Relaxed structures: In0.3125Al0.6875As/GaSb on In0.625Al0.375As(001)

Each layer is strained to the substrate's lattice, and an alloy is one quasirandom cell.

Bulk In0.3125Al0.6875As, strained in its (001) plane (11 Al, 16 As and 5 In atoms), relaxed in r2SCAN+rVV10:
32
Lattice="8.3835 0 0 0 8.3835 0 0 0 11.2991" pbc="T T T"
In 0.006 4.227 0.711
Al 4.191 4.225 0.705
In 0.008 8.346 0.706
In 4.186 8.35 0.701
As 6.189 4.305 2.145
As 2.196 4.193 2.208
As 6.288 8.278 2.233
As 2.098 0.002 2.295
Al 2.112 2.113 3.611
In 6.273 2.119 3.612
Al 2.113 6.273 3.603
Al 6.272 6.271 3.607
As 8.374 6.273 4.947
As 4.202 6.287 4.972
As 0.098 2.104 5.055
As 4.092 2.096 5.081
Al 4.192 4.221 6.355
Al 8.382 4.219 6.351
Al 4.191 8.353 6.359
Al 8.382 8.351 6.355
As 6.274 0.001 7.74
As 6.286 4.19 7.715
As 2.095 4.3 7.656
As 2.105 8.276 7.682
In 2.116 2.111 9.108
Al 6.269 2.112 9.108
Al 2.111 6.272 9.103
Al 6.27 6.271 9.097
As 0.008 6.285 10.39
As 8.284 2.096 10.505
As 4.181 6.188 10.479
As 4.292 2.194 10.592

A superlattice of the two layers (15 Al, 24 As, 24 Ga, 9 In and 24 Sb atoms), relaxed in r2SCAN:
96
Lattice="8.3835 0 0 0 8.3835 0 0 0 35.7758" pbc="T T T"
In 0.031 4.21 0.739
In 0.036 8.364 0.742
In 4.158 8.366 0.732
Al 4.161 4.212 0.769
As 6.197 4.29 2.154
As 6.287 8.289 2.235
As 2.184 4.191 2.276
As 2.1 0.003 2.357
In 6.274 2.114 3.638
Al 6.274 6.274 3.606
Al 2.11 2.109 3.663
Al 2.11 6.276 3.651
As 4.214 6.286 4.987
As 8.362 6.273 4.966
As 0.092 2.104 5.086
As 4.098 2.096 5.109
Al 4.197 4.223 6.37
Al 8.378 4.221 6.367
Al 8.377 8.349 6.371
Al 4.197 8.351 6.373
As 6.275 0 7.749
As 6.287 4.19 7.726
As 2.096 4.301 7.659
As 2.105 8.275 7.683
In 2.115 2.11 9.108
Al 6.271 2.111 9.11
Al 2.11 6.273 9.1
Al 6.272 6.272 9.096
As 0.008 6.285 10.38
As 8.282 2.094 10.504
As 4.182 6.19 10.464
As 4.295 2.192 10.586
In 0.003 4.231 11.998
Al 4.195 4.23 11.982
In 0.004 8.34 11.997
In 4.192 8.345 11.988
As 6.185 4.317 13.427
As 2.202 4.197 13.471
As 6.287 8.267 13.529
As 2.101 0 13.571
Al 2.118 2.119 14.861
In 6.27 2.124 14.874
Al 2.118 6.268 14.863
Al 6.269 6.265 14.91
As 0.015 6.262 16.209
As 0.105 2.118 16.282
As 4.088 2.101 16.328
As 4.179 6.283 16.254
Ga 0.029 4.209 17.629
Ga 4.165 4.21 17.646
Ga 0.028 8.365 17.588
Ga 4.166 8.366 17.635
Sb 6.3 0.001 19.148
Sb 2.092 4.212 19.225
Sb 6.293 4.191 19.165
Sb 2.085 8.363 19.206
Ga 2.092 2.092 20.743
Ga 6.292 2.092 20.722
Ga 6.292 6.291 20.72
Ga 2.092 6.292 20.785
Sb 4.198 2.093 22.294
Sb 8.378 2.095 22.3
Sb 4.208 6.29 22.308
Sb 8.367 6.289 22.314
Ga 4.199 0.003 23.865
Ga 8.377 0.004 23.866
Ga 4.199 4.188 23.864
Ga 8.377 4.188 23.865
Sb 2.095 -0.001 25.419
Sb 6.289 0.001 25.429
Sb 2.094 4.192 25.422
Sb 6.29 4.19 25.433
Ga 2.092 2.093 26.983
Ga 6.292 2.093 26.987
Ga 2.092 6.29 26.987
Ga 6.292 6.29 26.99
Sb 4.193 2.095 28.534
Sb 4.192 6.289 28.543
Sb 8.381 2.085 28.553
Sb -0.001 6.297 28.561
Ga 4.197 0.006 30.098
Ga 8.378 0.005 30.145
Ga 4.196 4.187 30.092
Ga 8.376 4.186 30.104
Sb 2.1 4.18 31.642
Sb 2.12 0.013 31.676
Sb 6.262 0.004 31.697
Sb 6.28 4.189 31.665
Ga 2.121 2.112 33.242
Ga 2.122 6.273 33.193
Ga 6.259 6.274 33.244
Ga 6.258 2.111 33.255
Sb 0.023 6.288 34.713
Sb 0.003 2.095 34.754
Sb 4.163 6.194 34.811
Sb 4.183 2.19 34.852
